Relaxed structures: F-43m ZnSe(100) on P42/mnm TiO2(100)

6 cells of ZnSe(100) on 7 of TiO2(100), with [010] along [01-1]; the film is strained by +2.9% and −3.4% in the plane and +0.5% along its normal. The learned potential PET-MAD placed the film on the substrate, for up to three pairs of terminations. DFT then relaxed up to 6 Å on each side of the interface, with the rest of the substrate held and the rest of the film rigid, and the same atoms of each slab alone.

The interface (112 O, 42 Se, 56 Ti and 42 Zn atoms), relaxed in r2SCAN+rVV10:
252
Lattice="2.9574 4.5875 0 -14.787 9.175 0 0 0 51.2" pbc="T T F"
O -0.002 1.715 6.614
O -8.874 6.302 6.614
O -5.917 6.302 6.614
O -2.959 6.302 6.614
O -0.002 6.302 6.614
O -11.831 10.89 6.614
O -8.874 10.89 6.614
Ti -1.482 2.211 7.589
Ti -10.354 6.798 7.589
Ti -7.397 6.798 7.589
Ti -4.44 6.798 7.589
Ti -1.482 6.798 7.589
Ti -13.312 11.386 7.589
Ti -10.354 11.386 7.589
O -2.955 3.413 8.371
O 0.003 3.413 8.371
O -11.827 8 8.371
O -8.869 8 8.371
O -5.912 8 8.371
O -2.955 8 8.371
O -11.827 12.588 8.371
O -1.478 1.005 8.958
O -7.393 5.592 8.958
O -4.435 5.592 8.958
O -1.478 5.592 8.958
O -13.307 10.18 8.958
O -10.35 10.18 8.958
O -7.392 10.18 8.958
Ti -5.924 4.555 9.831
Ti -2.967 4.555 9.831
Ti -0.01 4.555 9.831
Ti -11.839 9.142 9.831
Ti -8.882 9.142 9.831
Ti -5.924 9.142 9.831
Ti -11.839 13.73 9.831
O -4.437 3.74 10.726
O -1.479 3.74 10.726
O 1.478 3.74 10.726
O -13.309 8.327 10.726
O -10.352 8.327 10.726
O -7.394 8.327 10.726
O -4.437 8.327 10.726
O 0 1.45 11.24
O -8.872 6.037 11.24
O -5.914 6.037 11.24
O -2.957 6.037 11.24
O 0 6.037 11.24
O -11.829 10.625 11.24
O -8.872 10.625 11.24
Ti -1.479 2.294 12.145
Ti 1.479 2.294 12.145
Ti -10.351 6.881 12.145
Ti -7.394 6.881 12.145
Ti -4.436 6.881 12.145
Ti -1.479 6.881 12.145
Ti -10.351 11.469 12.145
O -2.957 3.192 13.043
O 0 3.192 13.043
O -11.83 7.779 13.043
O -8.872 7.779 13.043
O -5.915 7.779 13.043
O -2.957 7.779 13.043
O -11.83 12.367 13.043
O -7.394 5.485 13.54
O -4.436 5.485 13.54
O -1.479 5.485 13.54
O 1.479 5.485 13.54
O -13.308 10.073 13.54
O -10.351 10.073 13.54
O -7.394 10.073 13.54
Ti 0 0 14.438
Ti -5.915 4.588 14.438
Ti -2.957 4.588 14.438
Ti 0 4.588 14.438
Ti -11.83 9.175 14.438
Ti -8.872 9.175 14.438
Ti -5.915 9.175 14.438
O -4.436 3.689 15.336
O -1.479 3.689 15.336
O 1.479 3.69 15.336
O -13.308 8.277 15.336
O -10.351 8.277 15.336
O -7.394 8.277 15.336
O -4.436 8.277 15.336
O 0 1.396 15.834
O -8.872 5.983 15.834
O -5.915 5.983 15.834
O -2.957 5.983 15.834
O 0 5.983 15.834
O -11.83 10.571 15.834
O -8.872 10.571 15.834
Ti -1.479 2.294 16.732
Ti 1.479 2.294 16.732
Ti -10.351 6.881 16.732
Ti -7.394 6.881 16.732
Ti -4.436 6.881 16.732
Ti -1.479 6.881 16.732
Ti -10.351 11.469 16.732
O -2.957 3.192 17.63
O 0 3.192 17.63
O -11.83 7.779 17.63
O -8.872 7.779 17.63
O -5.915 7.779 17.63
O -2.957 7.779 17.63
O -11.83 12.367 17.63
O -7.394 5.485 18.128
O -4.436 5.485 18.128
O -1.479 5.485 18.128
O 1.479 5.485 18.128
O -13.308 10.073 18.128
O -10.351 10.073 18.128
O -7.394 10.073 18.128
Ti 0 0 19.026
Ti -5.915 4.588 19.026
Ti -2.957 4.588 19.026
Ti 0 4.588 19.026
Ti -11.83 9.175 19.026
Ti -8.872 9.175 19.026
Ti -5.915 9.175 19.026
O -4.43 3.735 19.936
O -1.479 3.732 19.934
O 1.471 3.724 19.924
O -13.309 8.313 19.915
O -10.344 8.313 19.936
O -7.394 8.316 19.94
O -4.436 8.312 19.925
O -2.949 6.024 20.45
O -11.842 10.6 20.441
O -8.856 10.606 20.443
O -0.009 1.428 20.458
O -8.867 6.015 20.474
O -5.923 6.015 20.465
O 0.001 6.026 20.459
Ti -1.486 2.294 21.334
Ti -10.346 6.851 21.343
Ti -4.437 6.852 21.333
Ti -10.348 11.425 21.326
Ti -13.312 11.457 21.312
Ti -7.39 6.865 21.363
Ti -1.482 6.859 21.35
O -2.953 3.313 22.249
O -0.006 3.32 22.194
O -11.819 7.89 22.18
O -5.906 7.897 22.203
O -2.951 7.896 22.193
O -11.831 12.487 22.151
O -8.891 7.884 22.251
O -1.482 1.138 22.809
O -7.385 5.698 22.829
O -4.408 5.689 22.796
O -1.49 5.693 22.806
O -13.302 10.31 22.81
O -10.341 10.265 22.753
O -7.423 10.274 22.843
Ti 0.031 4.545 23.547
Ti -11.87 9.12 23.519
Ti -11.826 13.674 23.538
Ti -5.919 4.501 23.573
Ti -2.97 4.53 23.62
Ti -8.845 9.105 23.618
Ti -5.903 9.078 23.61
O -13.31 8.48 24.433
O 1.484 3.958 24.476
O -7.39 8.483 24.524
O -4.421 8.499 24.513
O -4.436 4.015 24.568
O -1.425 4.052 24.661
O -10.411 8.722 24.657
Zn -1.075 3.273 26.581
Zn -10.732 8.998 26.713
Zn -5.894 6.116 27.156
Se -3.68 6.509 27.231
Se -3.15 2.527 27.282
Se -8.101 5.676 27.257
Se 1.107 3.422 27.352
Se -12.918 8.714 27.39
Se -8.616 9.641 27.368
Zn -3.401 4.513 28.707
Zn -4.4 8.375 28.731
Zn 0.527 5.316 28.775
Zn -8.376 7.645 28.761
Zn -13.309 10.669 28.789
Zn -9.35 11.447 28.841
Se -0.485 1.113 30.212
Se -5.392 4.183 30.155
Se -1.473 4.922 30.182
Se -10.304 7.243 30.222
Se -6.365 7.972 30.168
Se -11.331 11.048 30.217
Zn -0.962 3.028 31.616
Zn -5.885 6.072 31.616
Zn -1.948 6.838 31.596
Zn -10.822 9.149 31.628
Zn -6.87 9.896 31.608
Zn -11.807 12.966 31.619
Se -2.932 2.64 33.021
Se 1.011 3.404 33.021
Se -7.861 5.698 33.021
Se -3.918 6.463 33.021
Se -12.79 8.756 33.021
Se -8.847 9.521 33.021
Zn -3.426 4.551 34.455
Zn 0.517 5.315 34.455
Zn -8.355 7.609 34.455
Zn -4.412 8.373 34.455
Zn -13.284 10.667 34.455
Zn -9.341 11.432 34.455
Se -0.468 1.111 35.858
Se -5.397 4.169 35.858
Se -1.454 4.933 35.858
Se -10.326 7.227 35.858
Se -6.383 7.992 35.858
Se -11.312 11.05 35.858
Zn -0.961 3.021 37.292
Zn -5.89 6.08 37.292
Zn -1.947 6.844 37.292
Zn -10.819 9.138 37.292
Zn -6.876 9.903 37.292
Zn -11.805 12.961 37.292
Se -2.932 2.64 38.695
Se 1.011 3.404 38.695
Se -7.861 5.698 38.695
Se -3.918 6.463 38.695
Se -12.79 8.756 38.695
Se -8.847 9.521 38.695
Zn -3.426 4.551 40.129
Zn 0.517 5.315 40.129
Zn -8.355 7.609 40.129
Zn -4.412 8.373 40.129
Zn -13.284 10.667 40.129
Zn -9.341 11.432 40.129
Se -0.458 1.119 41.531
Se -5.387 4.177 41.531
Se -1.466 4.923 41.53
Se -10.316 7.236 41.531
Se -6.395 7.982 41.53
Se -11.324 11.04 41.53
Zn -0.96 3.023 42.994
Zn -5.889 6.082 42.994
Zn -1.947 6.843 42.967
Zn -10.818 9.14 42.994
Zn -6.876 9.901 42.967
Zn -11.805 12.959 42.967
Se -2.89 2.388 44.435
Se 0.967 3.663 44.436
Se -7.819 5.446 44.435
Se -3.962 6.722 44.436
Se -12.748 8.504 44.435
Se -8.891 9.78 44.436
Zn -3.416 4.557 44.568
Zn -8.345 7.615 44.568
Zn -13.274 10.673 44.568

The strained slab of F-43m ZnSe(100) alone (42 Se and 42 Zn atoms), relaxed in r2SCAN+rVV10:
84
Lattice="2.9574 4.5875 0 -14.787 9.175 0 0 0 30.72" pbc="T T F"
Zn -0.964 3.019 6.664
Zn -5.893 6.078 6.664
Zn -10.821 9.136 6.664
Se -3.158 2.567 6.78
Se 1.233 3.462 6.779
Se -8.087 5.625 6.781
Se -3.696 6.52 6.779
Se -13.015 8.683 6.78
Se -8.624 9.579 6.779
Zn -3.426 4.544 8.247
Zn -8.355 7.602 8.247
Zn -13.284 10.66 8.246
Zn 0.522 5.309 8.276
Zn -4.408 8.367 8.276
Zn -9.337 11.425 8.277
Se -0.463 1.121 9.682
Se -5.392 4.18 9.682
Se -1.456 4.911 9.68
Se -10.321 7.238 9.683
Se -6.385 7.97 9.68
Se -11.315 11.028 9.68
Zn -0.955 3.019 11.122
Zn -5.884 6.077 11.122
Zn -1.94 6.84 11.102
Zn -10.812 9.135 11.122
Zn -6.869 9.898 11.102
Zn -11.798 12.956 11.102
Se -2.927 2.636 12.509
Se 1.016 3.4 12.509
Se -7.856 5.694 12.509
Se -3.913 6.458 12.509
Se -12.785 8.752 12.509
Se -8.842 9.517 12.509
Zn -3.421 4.547 13.943
Zn 0.522 5.311 13.943
Zn -8.35 7.605 13.943
Zn -4.407 8.37 13.943
Zn -13.279 10.663 13.943
Zn -9.335 11.428 13.943
Se -0.463 1.107 15.346
Se -5.392 4.165 15.346
Se -1.449 4.929 15.346
Se -10.321 7.223 15.346
Se -6.377 7.988 15.346
Se -11.306 11.046 15.346
Zn -0.956 3.017 16.78
Zn -5.885 6.076 16.78
Zn -1.942 6.84 16.78
Zn -10.814 9.134 16.78
Zn -6.871 9.899 16.78
Zn -11.8 12.957 16.78
Se -2.927 2.636 18.183
Se 1.016 3.4 18.183
Se -7.856 5.694 18.183
Se -3.913 6.458 18.183
Se -12.785 8.752 18.183
Se -8.842 9.517 18.183
Zn -3.421 4.547 19.617
Zn 0.522 5.311 19.617
Zn -8.35 7.605 19.617
Zn -4.407 8.37 19.617
Zn -13.279 10.663 19.617
Zn -9.335 11.428 19.617
Se -0.453 1.115 21.02
Se -5.382 4.173 21.02
Se -1.46 4.92 21.018
Se -10.311 7.232 21.02
Se -6.389 7.978 21.018
Se -11.319 11.036 21.018
Zn -0.955 3.019 22.482
Zn -5.884 6.078 22.482
Zn -1.942 6.839 22.455
Zn -10.813 9.136 22.482
Zn -6.871 9.897 22.455
Zn -11.8 12.956 22.455
Se -2.885 2.384 23.924
Se 0.972 3.66 23.924
Se -7.814 5.442 23.924
Se -3.957 6.718 23.924
Se -12.743 8.5 23.924
Se -8.886 9.776 23.924
Zn -3.411 4.553 24.056
Zn -8.34 7.611 24.056
Zn -13.269 10.669 24.056

The interface (112 O, 42 Se, 56 Ti and 42 Zn atoms), relaxed in r2SCAN+rVV10:
252
Lattice="2.9574 4.5875 0 -14.787 9.175 0 0 0 53.76" pbc="T T F"
O -0.002 1.715 7.424
O -8.874 6.302 7.424
O -5.917 6.302 7.424
O -2.959 6.302 7.424
O -0.002 6.302 7.424
O -11.831 10.89 7.424
O -8.874 10.89 7.424
Ti -1.482 2.211 8.399
Ti -10.354 6.798 8.399
Ti -7.397 6.798 8.399
Ti -4.44 6.798 8.399
Ti -1.482 6.798 8.399
Ti -13.312 11.386 8.399
Ti -10.354 11.386 8.399
O -2.955 3.413 9.18
O 0.003 3.413 9.18
O -11.827 8 9.18
O -8.869 8 9.18
O -5.912 8 9.18
O -2.955 8 9.18
O -11.827 12.588 9.18
O -1.478 1.005 9.767
O -7.393 5.592 9.767
O -4.435 5.592 9.767
O -1.478 5.592 9.767
O -13.307 10.18 9.767
O -10.35 10.18 9.767
O -7.392 10.18 9.767
Ti -5.924 4.555 10.64
Ti -2.967 4.555 10.64
Ti -0.01 4.555 10.64
Ti -11.839 9.142 10.64
Ti -8.882 9.142 10.64
Ti -5.924 9.142 10.64
Ti -11.839 13.73 10.64
O -4.437 3.74 11.535
O -1.479 3.74 11.535
O 1.478 3.74 11.535
O -13.309 8.327 11.535
O -10.352 8.327 11.535
O -7.394 8.327 11.535
O -4.437 8.327 11.535
O 0 1.45 12.049
O -8.872 6.037 12.049
O -5.914 6.037 12.049
O -2.957 6.037 12.049
O 0 6.037 12.049
O -11.829 10.625 12.049
O -8.872 10.625 12.049
Ti -1.479 2.294 12.954
Ti 1.479 2.294 12.954
Ti -10.351 6.881 12.954
Ti -7.394 6.881 12.954
Ti -4.436 6.881 12.954
Ti -1.479 6.881 12.954
Ti -10.351 11.469 12.954
O -2.957 3.192 13.852
O 0 3.192 13.852
O -11.83 7.779 13.852
O -8.872 7.779 13.852
O -5.915 7.779 13.852
O -2.957 7.779 13.852
O -11.83 12.367 13.852
O -7.394 5.485 14.349
O -4.436 5.485 14.349
O -1.479 5.485 14.349
O 1.479 5.485 14.349
O -13.308 10.073 14.349
O -10.351 10.073 14.349
O -7.394 10.073 14.349
Ti 0 0 15.247
Ti -5.915 4.588 15.247
Ti -2.957 4.588 15.247
Ti 0 4.588 15.247
Ti -11.83 9.175 15.247
Ti -8.872 9.175 15.247
Ti -5.915 9.175 15.247
O -4.436 3.689 16.145
O -1.479 3.689 16.145
O 1.479 3.69 16.145
O -13.308 8.277 16.145
O -10.351 8.277 16.145
O -7.394 8.277 16.145
O -4.436 8.277 16.145
O 0 1.396 16.643
O -8.872 5.983 16.643
O -5.915 5.983 16.643
O -2.957 5.983 16.643
O 0 5.983 16.643
O -11.83 10.571 16.643
O -8.872 10.571 16.643
Ti -1.479 2.294 17.541
Ti 1.479 2.294 17.541
Ti -10.351 6.881 17.541
Ti -7.394 6.881 17.541
Ti -4.436 6.881 17.541
Ti -1.479 6.881 17.541
Ti -10.351 11.469 17.541
O -2.957 3.192 18.439
O 0 3.192 18.439
O -11.83 7.779 18.439
O -8.872 7.779 18.439
O -5.915 7.779 18.439
O -2.957 7.779 18.439
O -11.83 12.367 18.439
O -7.394 5.485 18.937
O -4.436 5.485 18.937
O -1.479 5.485 18.937
O 1.479 5.485 18.937
O -13.308 10.073 18.937
O -10.351 10.073 18.937
O -7.394 10.073 18.937
Ti 0 0 19.835
Ti -5.915 4.588 19.835
Ti -2.957 4.588 19.835
Ti 0 4.588 19.835
Ti -11.83 9.175 19.835
Ti -8.872 9.175 19.835
Ti -5.915 9.175 19.835
O -4.43 3.727 20.712
O -13.323 8.309 20.749
O -10.355 8.333 20.74
O -7.389 8.299 20.726
O 1.478 3.733 20.77
O -1.463 3.759 20.772
O -4.444 8.333 20.767
O -8.885 6.034 21.19
O -5.885 6.01 21.229
O -3.007 6.051 21.186
O 0.054 6.085 21.164
O -8.884 10.623 21.216
O 0.005 1.448 21.26
O -11.849 10.607 21.265
Ti -1.499 2.302 22.141
Ti 1.463 2.278 22.144
Ti -7.398 6.81 22.082
Ti -1.477 6.822 22.123
Ti -4.413 6.901 22.114
Ti -10.363 6.831 22.185
Ti -10.332 11.407 22.154
O -8.818 7.794 23.039
O -5.979 7.792 23.024
O -2.909 7.817 23.014
O -2.962 3.212 23.107
O -0.024 3.209 23.138
O -11.847 7.805 23.054
O -11.82 12.396 23.083
O -1.457 5.419 23.244
O -7.391 10.111 23.435
O -7.434 5.51 23.486
O 1.403 5.522 23.495
O -4.423 5.629 23.571
O -10.29 10.099 23.559
O -13.292 10.183 23.581
Ti -3.048 4.63 24.347
Ti -5.86 9.073 24.337
Ti -0.006 4.568 24.442
Ti -8.924 9.032 24.401
Ti -11.944 9.111 24.441
Ti -11.885 13.672 24.4
Ti -5.934 4.474 24.475
O -4.464 8.231 25.179
O -10.236 8.118 25.298
O -4.413 3.979 25.406
O 1.46 3.986 25.406
O -13.363 8.58 25.416
O -1.626 5.152 25.543
O -7.357 9.008 25.587
Se -1.271 2.394 26.089
Se -6.771 6.146 26.356
Se -10.992 10.545 26.383
Zn -10.589 8.367 27.298
Zn -1.655 4.458 27.36
Zn -6.785 8.272 27.363
Zn -5.865 4.74 27.934
Zn -0.883 1.409 28.094
Zn -11.699 11.428 28.347
Se -3.696 4.77 28.912
Se -8.757 8.008 28.898
Se -4.93 8.578 29.039
Se -0.031 5.422 29.074
Se -9.496 11.96 29.117
Se 1.058 1.773 29.413
Zn -3.445 2.872 30.42
Zn -8.301 6.016 30.377
Zn -9.144 9.893 30.404
Zn -4.344 6.676 30.456
Zn 0.506 3.744 30.72
Zn -13.085 9.002 30.746
Se -1.509 3.271 31.945
Se -6.331 6.346 31.866
Se -2.401 7.118 31.889
Se -7.238 10.215 31.898
Se 2.571 4.079 31.97
Se -11.072 9.489 31.958
Zn -0.88 1.402 33.354
Zn -5.809 4.46 33.354
Zn -1.866 5.225 33.354
Zn -10.738 7.518 33.354
Zn -6.795 8.283 33.354
Zn -11.724 11.341 33.354
Se 1.092 1.784 34.757
Se -3.837 4.843 34.757
Se 0.106 5.607 34.757
Se -8.766 7.901 34.757
Se -4.823 8.666 34.757
Se -9.752 11.724 34.757
Zn -3.345 2.931 36.191
Zn 0.598 3.696 36.191
Zn -8.274 5.989 36.191
Zn -4.331 6.754 36.191
Zn -13.203 9.047 36.191
Zn -9.26 9.812 36.191
Se -1.373 3.314 37.594
Se 2.57 4.078 37.594
Se -6.302 6.372 37.594
Se -2.359 7.137 37.594
Se -11.231 9.43 37.594
Se -7.288 10.195 37.594
Zn -0.88 1.402 39.028
Zn -5.809 4.46 39.028
Zn -1.866 5.225 39.028
Zn -10.738 7.518 39.028
Zn -6.795 8.283 39.028
Zn -11.724 11.341 39.028
Se 1.092 1.784 40.431
Se -3.837 4.843 40.431
Se 0.106 5.607 40.431
Se -8.766 7.901 40.431
Se -4.823 8.666 40.431
Se -9.752 11.724 40.431
Zn -3.328 2.912 41.861
Zn 0.583 3.715 41.859
Zn -8.257 5.97 41.861
Zn -4.346 6.773 41.859
Zn -13.186 9.029 41.861
Zn -9.275 9.832 41.859
Se 2.568 4.083 43.25
Se -2.361 7.141 43.25
Se -7.29 10.199 43.25
Se -1.372 3.315 43.308
Se -6.301 6.373 43.308
Se -11.23 9.431 43.308
Zn -0.385 1.511 44.622
Zn -5.314 4.569 44.622
Zn -2.36 5.126 44.616
Zn -10.243 7.627 44.622
Zn -7.289 8.184 44.616
Zn -12.218 11.243 44.616
Se 1.098 1.779 46.344
Se -3.831 4.837 46.344
Se -8.76 7.896 46.344

The strained slab of F-43m ZnSe(100) alone (42 Se and 42 Zn atoms), relaxed in r2SCAN+rVV10:
84
Lattice="2.9574 4.5875 0 -14.787 9.175 0 0 0 33.6" pbc="T T F"
Se -1.375 3.312 6.645
Se -6.306 6.374 6.643
Se -11.234 9.43 6.643
Zn -0.986 1.872 8.38
Zn -1.751 4.761 8.377
Zn -5.917 4.935 8.381
Zn -6.681 7.822 8.374
Zn -10.844 7.99 8.379
Zn -11.609 10.879 8.376
Se 1.096 1.791 9.664
Se -3.834 4.85 9.664
Se 0.106 5.616 9.718
Se -8.763 7.909 9.662
Se -4.826 8.675 9.718
Se -9.752 11.733 9.717
Zn -3.365 2.944 11.142
Zn 0.632 3.701 11.139
Zn -8.295 6.004 11.142
Zn -4.299 6.761 11.139
Zn -13.223 9.061 11.142
Zn -9.227 9.819 11.138
Se -1.367 3.321 12.526
Se 2.575 4.086 12.548
Se -6.297 6.38 12.526
Se -2.355 7.144 12.547
Se -11.225 9.438 12.525
Se -7.283 10.203 12.548
Zn -0.871 1.411 13.966
Zn -5.8 4.469 13.966
Zn -1.857 5.234 13.966
Zn -10.729 7.528 13.966
Zn -6.786 8.292 13.966
Zn -11.715 11.351 13.966
Se 1.101 1.794 15.37
Se -3.828 4.852 15.37
Se 0.115 5.617 15.37
Se -8.757 7.91 15.37
Se -4.814 8.675 15.37
Se -9.743 11.733 15.37
Zn -3.336 2.94 16.803
Zn 0.607 3.705 16.803
Zn -8.265 5.998 16.803
Zn -4.322 6.763 16.803
Zn -13.194 9.057 16.803
Zn -9.251 9.821 16.803
Se -1.364 3.323 18.207
Se 2.58 4.088 18.207
Se -6.293 6.381 18.207
Se -2.349 7.146 18.207
Se -11.222 9.44 18.207
Se -7.278 10.204 18.207
Zn -0.871 1.411 19.64
Zn -5.8 4.469 19.64
Zn -1.857 5.234 19.64
Zn -10.729 7.528 19.64
Zn -6.786 8.292 19.64
Zn -11.715 11.351 19.64
Se 1.101 1.794 21.044
Se -3.828 4.852 21.044
Se 0.115 5.617 21.044
Se -8.757 7.91 21.044
Se -4.814 8.675 21.044
Se -9.743 11.733 21.044
Zn -3.319 2.921 22.474
Zn 0.592 3.724 22.471
Zn -8.248 5.98 22.474
Zn -4.337 6.783 22.471
Zn -13.177 9.038 22.474
Zn -9.266 9.841 22.471
Se -1.363 3.324 23.921
Se 2.577 4.092 23.863
Se -6.291 6.383 23.921
Se -2.352 7.15 23.863
Se -11.221 9.441 23.921
Se -7.281 10.208 23.863
Zn -0.376 1.52 25.235
Zn -5.305 4.578 25.235
Zn -2.35 5.135 25.229
Zn -10.234 7.637 25.235
Zn -7.279 8.194 25.229
Zn -12.208 11.252 25.229
Se 1.107 1.788 26.957
Se -3.822 4.847 26.957
Se -8.751 7.905 26.957
